Relaxed surfaces of MgCaBi2Y6Se6 (Fm-3m)

Miller indices refer to the conventional cell with roughly a = 11.8 Å. A slab's termination, or an adsorbate's site, needn't be the most stable one. Unless it was free, the lattice is the bulk crystal's, which may come from another functional.

A (100) slab (4 Bi, 2 Ca, 2 Mg, 12 Se and 12 Y atoms), relaxed in r2SCAN+rVV10 with the first 16 atoms held:
32
Lattice="8.3568 0 0 0 8.3568 0 0 0 24.2578" pbc="T T F"
Se 0 0 10.511
Bi 4.178 0 10.605
Y 2.089 2.089 10.605
Y 6.268 2.089 10.605
Bi 0 4.178 10.605
Y 2.089 6.268 10.605
Y 6.268 6.268 10.605
Se 4.178 4.178 10.699
Ca 0 0 13.559
Y 4.178 0 13.559
Se 2.156 2.156 13.559
Se 6.201 2.156 13.559
Y 0 4.178 13.559
Mg 4.178 4.178 13.559
Se 2.156 6.201 13.559
Se 6.201 6.201 13.559
Se 2.024 2.024 7.577
Se 6.333 2.024 7.577
Se 2.024 6.333 7.577
Se 6.333 6.333 7.577
Y 4.178 0 7.724
Y 0 4.178 7.724
Ca 4.178 4.178 7.81
Mg 0 0 7.888
Se 4.178 4.178 16.221
Y 2.081 2.081 16.307
Y 6.276 2.081 16.307
Y 2.081 6.276 16.307
Y 6.276 6.276 16.307
Se 0 0 16.405
Bi 4.178 0 17.096
Bi 0 4.178 17.096
